Relaxed structures: Pnma ScAlO3(100) on Fm-3m CaO(100)

2 cells of ScAlO3(100) on 6 of CaO(100), with [001] along [001]; the film is strained by +0.1% and −2.7% in the plane and +0.9% along its normal. The learned potential PET-MAD placed the film on the substrate, for up to three pairs of terminations. DFT then relaxed up to 6 Å on each side of the interface, with the rest of the substrate held and the rest of the film rigid, and the same atoms of each slab alone.

The interface (28 Al, 48 Ca, 132 O and 28 Sc atoms), relaxed in r2SCAN+rVV10:
236
Lattice="3.3892 3.3892 0 -10.1675 10.1675 0 0 0 50.4" pbc="T T F"
O -0.001 3.386 6.993
Ca -1.694 5.081 6.962
Ca 1.695 5.081 6.962
O -3.39 6.775 6.993
O -0.001 6.775 6.993
Ca -5.083 8.47 6.962
Ca -1.694 8.47 6.962
O -6.779 10.165 6.993
O -3.39 10.165 6.993
Ca -8.472 11.859 6.962
Ca -5.083 11.859 6.962
O -6.779 13.554 6.993
Ca 0.001 -0.001 9.328
O 1.694 1.694 9.338
Ca -3.388 3.388 9.328
Ca 0.001 3.388 9.328
O -1.695 5.084 9.338
O 1.694 5.084 9.338
Ca -6.778 6.777 9.328
Ca -3.389 6.777 9.328
O -5.085 8.473 9.338
O -1.695 8.473 9.338
Ca -6.778 10.166 9.328
O -5.085 11.862 9.338
O 0 0 11.72
Ca -1.695 1.695 11.72
Ca 1.695 1.695 11.72
O -3.389 3.389 11.72
O 0 3.389 11.72
Ca -5.084 5.084 11.72
Ca -1.695 5.084 11.72
O -6.778 6.778 11.72
O -3.389 6.778 11.72
Ca -8.473 8.473 11.72
Ca -5.084 8.473 11.72
O -6.778 10.167 11.72
Ca 0 0 14.117
O -1.695 1.695 14.117
O 1.695 1.695 14.117
Ca -3.389 3.389 14.117
Ca 0 3.389 14.117
O -5.084 5.084 14.117
O -1.695 5.084 14.117
Ca -6.778 6.778 14.117
Ca -3.389 6.778 14.117
O -8.473 8.473 14.117
O -5.084 8.473 14.117
Ca -6.778 10.167 14.117
O 0 0 16.513
Ca -1.695 1.695 16.513
Ca 1.695 1.695 16.513
O -3.389 3.389 16.513
O 0 3.389 16.513
Ca -5.084 5.084 16.513
Ca -1.695 5.084 16.513
O -6.778 6.778 16.513
O -3.389 6.778 16.513
Ca -8.473 8.473 16.513
Ca -5.084 8.473 16.513
O -6.778 10.167 16.513
Ca 0 0 18.91
O -1.695 1.695 18.91
O 1.695 1.695 18.91
Ca -3.389 3.389 18.91
Ca 0 3.389 18.91
O -5.084 5.084 18.91
O -1.695 5.084 18.91
Ca -6.778 6.778 18.91
Ca -3.389 6.778 18.91
O -8.473 8.473 18.91
O -5.084 8.473 18.91
Ca -6.778 10.167 18.91
O 0.019 0.019 21.243
Ca 1.707 1.707 21.24
Ca -1.697 5.095 21.244
Ca -5.072 8.471 21.244
O -0.05 3.427 21.267
Ca 1.714 5.058 21.301
O -6.74 10.118 21.267
Ca -5.108 11.882 21.301
O -3.378 3.396 21.391
O -6.771 6.79 21.392
O -3.411 6.757 21.358
Ca -1.71 8.457 21.407
O 1.752 1.753 23.474
O 1.682 5.047 23.548
O -5.119 11.851 23.547
Ca 0.142 3.226 23.625
O -1.768 8.395 23.611
Ca -6.941 10.312 23.624
Ca -3.302 3.326 23.812
Ca -6.841 6.867 23.814
Ca 0.042 0.042 23.854
Ca -3.469 6.693 24.188
O -1.216 4.913 24.44
O -5.255 8.958 24.445
O -0.136 2.164 25.887
O -3.266 4.916 25.94
O -5.258 6.905 25.938
O -8.008 10.035 25.888
Sc -1.194 4.151 26.305
Sc -6.021 8.979 26.306
O 2.895 2.9 26.374
O -2.422 7.749 26.494
O -2.54 2.646 26.764
Al 2.062 4.549 26.838
O -7.526 7.633 26.768
Al -5.623 12.234 26.84
Sc 1.519 1.523 26.949
Al -0.747 7.113 26.929
Al -3.06 9.425 26.929
Sc -3.721 6.452 27.241
O 0.599 3.796 27.766
O -1.421 5.651 27.803
O -4.521 8.75 27.803
O -6.377 10.771 27.766
O -0.531 1.437 28.435
O -8.735 9.644 28.435
O -3.72 4.531 28.491
O -5.642 6.452 28.491
Sc 0.562 5.621 28.992
Sc -4.55 10.733 28.992
O 1.936 1.942 29.114
O -3.19 6.983 29.232
Al 0.265 2.787 29.369
Al -2.319 5.31 29.443
Al -4.863 7.852 29.444
Al -7.384 10.439 29.37
O -1.45 3.638 29.603
O -6.535 8.722 29.604
Sc 3.296 3.3 29.823
Sc -1.823 8.348 29.877
O 0.963 4.145 30.439
O -6.025 11.138 30.439
O -0.941 6.047 30.45
O -4.128 9.23 30.451
O -0.096 1.816 31.028
O -3.267 4.996 31.029
O -5.18 6.899 31.028
O -8.351 10.08 31.029
Sc -0.957 4.134 31.66
Sc -6.041 9.218 31.66
O 2.788 2.789 31.831
O -2.296 7.873 31.831
Al 1.922 4.471 32.056
Al -0.62 7.012 32.056
Al -3.162 9.555 32.056
Al -5.704 12.096 32.056
O -2.332 2.763 32.281
O -7.415 7.847 32.281
Sc 1.414 1.419 32.451
Sc -3.67 6.503 32.451
O 0.552 3.734 33.082
O -1.361 5.638 33.084
O -4.531 8.818 33.082
O -6.445 10.722 33.084
O -0.514 1.402 33.663
O -3.685 4.582 33.664
O -5.598 6.486 33.663
O -8.769 9.666 33.664
Sc 0.566 5.654 34.296
Sc -4.518 10.738 34.296
O 1.905 1.915 34.467
O -3.179 6.998 34.467
Al 0.228 2.775 34.691
Al -2.314 5.318 34.691
Al -4.856 7.859 34.691
Al -7.398 10.401 34.691
O -1.448 3.636 34.916
O -6.532 8.72 34.916
Sc 3.279 3.287 35.086
Sc -1.805 8.371 35.086
O 0.969 4.149 35.718
O -0.942 6.052 35.72
O -4.115 9.233 35.718
O -6.026 11.135 35.72
O -0.096 1.816 36.299
O -3.267 4.996 36.299
O -5.18 6.899 36.299
O -8.351 10.08 36.299
Sc -0.957 4.134 36.931
Sc -6.041 9.218 36.931
O 2.788 2.789 37.101
O -2.296 7.873 37.101
Al 1.922 4.471 37.327
Al -0.62 7.012 37.327
Al -3.162 9.555 37.327
Al -5.704 12.096 37.327
O -2.332 2.763 37.551
O -7.415 7.847 37.551
Sc 1.414 1.419 37.721
Sc -3.67 6.503 37.721
O 0.552 3.734 38.353
O -1.361 5.638 38.355
O -4.531 8.818 38.353
O -6.445 10.722 38.355
O -0.501 1.412 38.922
O -3.68 4.59 38.923
O -5.585 6.496 38.922
O -8.764 9.673 38.923
Sc 0.567 5.658 39.544
Sc -4.516 10.742 39.544
O 1.902 1.908 39.791
O -3.182 6.992 39.791
Al 0.196 2.787 39.969
Al -2.304 5.286 39.97
Al -4.888 7.871 39.969
Al -7.388 10.37 39.97
O -1.464 3.626 40.228
O -6.548 8.709 40.228
Sc 3.307 3.314 40.349
Sc -1.776 8.398 40.349
O 0.993 4.142 40.911
O -0.949 6.084 40.91
O -4.091 9.226 40.911
O -6.033 11.167 40.91
O -0.126 1.803 41.572
O -3.288 4.965 41.572
O -5.209 6.887 41.572
O -8.371 10.048 41.572
Sc -1.007 4.083 42.405
Sc -6.091 9.166 42.405
Al 1.782 4.485 42.484
Al -0.606 6.871 42.485
Al -3.302 9.569 42.484
Al -5.69 11.955 42.485
O 2.974 2.982 42.563
O -2.11 8.066 42.563
Sc 1.583 1.59 42.876
O -2.375 2.715 42.894
Sc -3.5 6.674 42.876
O -7.458 7.799 42.894
O 0.656 3.424 43.447
O -1.667 5.747 43.447
O -4.427 8.508 43.447
O -6.751 10.83 43.447

The strained slab of Pnma ScAlO3(100) alone (28 Al, 84 O and 28 Sc atoms), relaxed in r2SCAN+rVV10:
140
Lattice="3.3892 3.3892 0 -10.1675 10.1675 0 0 0 30.72" pbc="T T F"
O -0.208 2.131 6.61
O -2.957 4.881 6.611
O -5.292 7.215 6.61
O -8.041 9.965 6.611
O 2.834 2.839 7.154
Sc -1.127 3.962 7.165
O -2.25 7.923 7.154
Sc -6.21 9.046 7.165
O -2.523 2.566 7.488
O -7.607 7.65 7.487
Sc 1.461 1.467 7.639
Al 2.062 4.454 7.564
Sc -3.623 6.551 7.639
Al -0.635 7.151 7.564
Al -3.022 9.538 7.564
Al -5.718 12.235 7.564
O 0.582 3.745 8.477
O -1.343 5.671 8.477
O -4.502 8.829 8.477
O -6.427 10.755 8.477
O -0.541 1.411 9.139
O -3.677 4.548 9.139
O -5.625 6.495 9.139
O -8.761 9.631 9.139
Sc 0.542 5.63 9.695
Sc -4.542 10.714 9.694
O 1.919 1.925 9.815
O -3.165 7.008 9.815
Al 0.26 2.764 10.078
Al -2.324 5.35 10.078
Al -4.824 7.848 10.078
Al -7.408 10.433 10.078
O -1.445 3.644 10.257
O -6.529 8.728 10.257
Sc 3.277 3.281 10.509
Sc -1.807 8.365 10.509
O 0.96 4.141 11.125
O -0.947 6.051 11.124
O -4.124 9.225 11.125
O -6.031 11.135 11.124
O -0.095 1.817 11.697
O -3.266 4.997 11.698
O -5.179 6.901 11.697
O -8.35 10.081 11.698
Sc -0.956 4.135 12.329
Sc -6.04 9.219 12.329
O 2.789 2.791 12.499
O -2.295 7.875 12.499
Al 1.923 4.472 12.725
Al -0.619 7.013 12.725
Al -3.16 9.556 12.725
Al -5.702 12.097 12.725
O -2.33 2.764 12.95
O -7.414 7.848 12.95
Sc 1.415 1.42 13.12
Sc -3.669 6.504 13.12
O 0.554 3.736 13.751
O -1.36 5.64 13.753
O -4.53 8.819 13.751
O -6.444 10.723 13.753
O -0.513 1.404 14.332
O -3.684 4.584 14.333
O -5.597 6.488 14.332
O -8.768 9.668 14.333
Sc 0.568 5.655 14.965
Sc -4.516 10.739 14.965
O 1.906 1.916 15.135
O -3.178 7 15.135
Al 0.229 2.776 15.36
Al -2.313 5.319 15.36
Al -4.855 7.86 15.36
Al -7.397 10.403 15.36
O -1.447 3.638 15.585
O -6.531 8.722 15.585
Sc 3.28 3.289 15.755
Sc -1.804 8.373 15.755
O 0.97 4.15 16.387
O -0.941 6.053 16.389
O -4.113 9.234 16.387
O -6.025 11.137 16.389
O -0.095 1.817 16.968
O -3.266 4.997 16.968
O -5.179 6.901 16.968
O -8.35 10.081 16.968
Sc -0.956 4.135 17.6
Sc -6.04 9.219 17.6
O 2.789 2.791 17.77
O -2.295 7.875 17.77
Al 1.923 4.472 17.996
Al -0.619 7.013 17.996
Al -3.16 9.556 17.996
Al -5.702 12.097 17.996
O -2.33 2.764 18.22
O -7.414 7.848 18.22
Sc 1.415 1.42 18.39
Sc -3.669 6.504 18.39
O 0.554 3.736 19.022
O -1.36 5.64 19.024
O -4.53 8.819 19.022
O -6.444 10.723 19.024
O -0.5 1.413 19.59
O -3.679 4.591 19.592
O -5.583 6.497 19.59
O -8.763 9.675 19.592
Sc 0.569 5.66 20.212
Sc -4.515 10.743 20.212
O 1.903 1.909 20.46
O -3.181 6.993 20.46
Al 0.197 2.788 20.638
Al -2.303 5.287 20.639
Al -4.887 7.872 20.638
Al -7.386 10.371 20.639
O -1.463 3.627 20.896
O -6.547 8.711 20.896
Sc 3.309 3.316 21.018
Sc -1.775 8.4 21.018
O 0.994 4.144 21.58
O -0.948 6.085 21.579
O -4.09 9.228 21.58
O -6.032 11.169 21.579
O -0.125 1.805 22.241
O -3.286 4.966 22.241
O -5.208 6.888 22.241
O -8.37 10.05 22.241
Sc -1.006 4.084 23.074
Sc -6.09 9.168 23.074
O 2.975 2.983 23.232
Al 1.783 4.487 23.153
Al -0.605 6.873 23.154
O -2.108 8.067 23.232
Al -3.3 9.57 23.153
Al -5.689 11.957 23.154
Sc 1.585 1.592 23.545
Sc -3.499 6.675 23.545
O -2.373 2.717 23.563
O -7.457 7.801 23.563
O 0.657 3.425 24.116
O -1.666 5.748 24.116
O -4.426 8.509 24.116
O -6.75 10.832 24.116
